Relaxed surfaces of HfTi5N6 (C2/m)

Miller indices refer to the conventional cell with roughly a = 5.3 Å, b = 9.2 Å, c = 5.3 Å, beta = 109.4°. A slab's termination, or an adsorbate's site, needn't be the most stable one. Unless it was free, the lattice is the bulk crystal's, which may come from another functional.

A (131) slab (5 Hf, 30 N and 25 Ti atoms), relaxed in r2SCAN:
60
Lattice="6.7879 0 0 -2.7027 8.1366 0 0 0 23.6514" pbc="T T F"
N 4.046 1.34 7.478
N 1.408 2.723 7.481
N -1.352 4.105 7.473
N 2.722 5.422 7.485
N 0.02 6.782 7.498
N -2.687 8.097 7.478
Hf -0.663 2.032 7.55
Ti 2.086 0.631 7.668
Ti 3.364 3.398 7.664
Ti 0.673 4.799 7.672
Ti -1.993 6.114 7.672
Ti 2.033 7.43 7.672
N -0.673 2.03 9.649
Ti 0.019 0.007 9.672
N 2.053 0.674 9.653
Ti 4.083 1.358 9.669
Ti 1.36 2.707 9.668
N 3.414 3.356 9.683
Ti -1.327 4.067 9.686
N 0.663 4.736 9.694
Hf 2.733 5.423 9.706
N -1.991 6.111 9.695
Ti -0.002 6.77 9.672
N 2.049 7.49 9.694
Hf 2.047 0.675 11.826
N 4.118 1.358 11.824
Ti 6.1 2.02 11.791
N 1.358 2.74 11.816
Ti 3.411 3.383 11.822
N -1.337 4.061 11.78
Ti 0.695 4.743 11.826
Ti -2.021 6.102 11.83
N 0.032 6.745 11.835
N 4.06 8.127 11.827
N 2.728 5.425 11.872
Ti 2.079 7.466 11.86
Hf -1.342 4.063 13.946
N 2.04 0.675 13.999
Ti 4.074 1.342 13.979
N -0.658 1.996 13.958
Ti 1.393 2.716 13.979
N 3.382 3.375 13.956
N 0.728 4.75 13.958
Ti 2.717 5.419 13.965
N -2.024 6.129 13.969
Ti 0.031 6.779 13.983
N 2.064 7.456 14.002
Ti -2.692 8.128 13.982
Ti 2.007 0.718 15.983
Ti -0.643 2.056 15.98
Ti 3.383 3.372 15.979
Ti 0.718 4.687 15.98
Ti -1.974 6.088 15.987
Hf 2.054 7.454 16.101
N 0.048 0.009 16.173
N 4.078 1.389 16.173
N 1.371 2.703 16.153
N -1.332 4.064 16.166
N 2.743 5.381 16.178
N -0.018 6.762 16.17

A (10-1) slab (5 Hf, 30 N and 25 Ti atoms), relaxed in r2SCAN:
60
Lattice="6.0713 0 0 0 9.1134 0 0 0 23.6397" pbc="T T F"
N 3.047 0 7.473
N 6.063 0 7.501
N 0.022 3.009 7.478
N 3.004 3.014 7.486
N 0.022 6.104 7.478
N 3.004 6.1 7.486
Hf 4.547 4.557 7.559
Ti 1.499 1.525 7.665
Ti 4.571 1.489 7.667
Ti 1.513 4.557 7.671
Ti 1.499 7.589 7.665
Ti 4.571 7.624 7.667
N 1.513 4.557 9.648
Ti 0.004 0 9.682
Hf 3.029 0 9.695
N 1.491 1.542 9.686
N 4.574 1.54 9.69
Ti 3.028 3.028 9.671
Ti 6.069 3.008 9.67
N 4.547 4.557 9.65
Ti 3.028 6.086 9.671
Ti 6.069 6.105 9.67
N 1.491 7.571 9.686
N 4.574 7.574 9.69
N 6.068 0 11.78
Ti 1.513 1.533 11.82
Ti 4.548 1.563 11.82
N 3.061 3.023 11.819
N 6.036 3.023 11.82
Hf 1.513 4.557 11.82
Ti 4.548 4.557 11.82
N 3.061 6.09 11.819
N 6.036 6.09 11.82
Ti 1.513 7.58 11.82
Ti 4.548 7.551 11.82
N 3.028 0 11.86
Hf 6.067 0 13.945
N 4.523 1.54 13.949
N 4.523 7.574 13.949
Ti 3.021 0 13.957
N 1.534 1.542 13.954
Ti 3.028 3.008 13.969
Ti 6.068 3.028 13.969
N 1.512 4.557 13.992
N 4.55 4.557 13.99
Ti 3.028 6.105 13.969
Ti 6.068 6.086 13.969
N 1.534 7.571 13.954
Ti 1.526 1.525 15.974
Ti 4.525 1.489 15.973
Ti 1.512 4.557 15.969
Ti 1.526 7.589 15.974
Ti 4.525 7.624 15.973
N 3.033 0 16.138
Hf 4.549 4.557 16.081
N 6.05 0 16.167
N 0.022 3.014 16.154
N 3.003 3.009 16.161
N 0.022 6.1 16.154
N 3.003 6.104 16.161
